Relaxed structures from a DFT study of gaseous NiCl2(OMe2); name: dichloro(dimethyl ether)nickel

They can include metastable forms and fragments. An ion may have rearranged or come apart. Learned potentials proposed many of the starting structures.

The neutral form of NiCl2(OMe2) (2 C, 2 Cl, 6 H, 1 Ni and 1 O atoms, triplet), relaxed in ωB97X-D3(BJ):
12
pbc="F F F"
Ni -1.437 0.275 1.421
Cl -0.288 0.439 3.212
Cl -3.233 -0.212 0.376
C -0.32 -0.236 -1.348
O -0.025 0.266 -0.038
C 1.368 0.153 0.284
H -1.378 -0.072 -1.53
H -0.095 -1.306 -1.396
H 0.287 0.306 -2.079
H 1.661 -0.9 0.304
H 1.512 0.596 1.265
H 1.949 0.689 -0.47

The cation of NiCl2(OMe2) (2 C, 2 Cl, 6 H, 1 Ni and 1 O atoms, charge +1, doublet), relaxed in ωB97X-D3(BJ):
12
pbc="F F F"
Ni -0.644 -0.059 1.692
Cl -2.784 0.396 1.71
Cl -1.492 -1.408 3.094
C -0.51 0.488 -1.202
O 0.213 0.223 0.033
C 1.571 -0.245 -0.185
H -1.492 0.864 -0.926
H -0.595 -0.441 -1.767
H 0.045 1.24 -1.764
H 1.542 -1.178 -0.749
H 2.028 -0.404 0.793
H 2.119 0.525 -0.728

The anion of NiCl2(OMe2) (2 C, 2 Cl, 6 H, 1 Ni and 1 O atoms, charge -1, doublet), relaxed in ωB97X-D3(BJ):
12
pbc="F F F"
Ni -0.516 -1.382 2.035
Cl 0.431 0.123 3.259
Cl -1.434 -2.837 0.733
C 1.2 -0.068 -0.823
O 0.344 0.925 -1.356
C -0.843 1.03 -0.593
H 0.713 -1.052 -0.821
H 2.092 -0.1 -1.453
H 1.486 0.169 0.21
H -1.457 1.807 -1.055
H -1.393 0.081 -0.583
H -0.623 1.303 0.447

The neutral form of NiCl(OMe2) (2 C, 1 Cl, 6 H, 1 Ni and 1 O atoms, doublet), relaxed in ωB97X-D3(BJ):
11
pbc="F F F"
Ni -1.402 1.415 -0.481
Cl -3.073 2.545 -1.03
C 0.163 -0.333 1.309
O 0.063 0.244 0.005
C 0.79 -0.484 -0.988
H -0.393 0.307 1.99
H -0.267 -1.339 1.305
H 1.215 -0.378 1.607
H 0.676 0.05 -1.929
H 0.383 -1.495 -1.081
H 1.845 -0.53 -0.706

The cation of NiCl(OMe2) (2 C, 1 Cl, 6 H, 1 Ni and 1 O atoms, charge +1, triplet), relaxed in ωB97X-D3(BJ):
11
pbc="F F F"
Ni 2.011 0.076 0.198
Cl 4.034 0.141 0.393
C -0.576 0.745 -1.007
O 0.151 0.009 0.017
C -0.705 -0.791 0.882
H -1.102 0.031 -1.641
H -1.271 1.427 -0.517
H 0.156 1.304 -1.59
H -0.063 -1.295 1.604
H -1.402 -0.126 1.393
H -1.233 -1.521 0.269

The anion of NiCl(OMe2) (2 C, 1 Cl, 6 H, 1 Ni and 1 O atoms, charge -1, triplet), relaxed in ωB97X-D3(BJ):
11
pbc="F F F"
Ni -3.181 -0.062 -0.595
Cl -2.212 -2.033 -0.114
C 0.427 0.425 1.217
O 1.428 0.374 0.217
C 0.866 0.051 -1.042
H 0.926 0.648 2.163
H -0.309 1.21 0.998
H -0.115 -0.525 1.289
H 1.689 -0.002 -1.76
H 0.15 0.82 -1.363
H 0.331 -0.905 -1.008
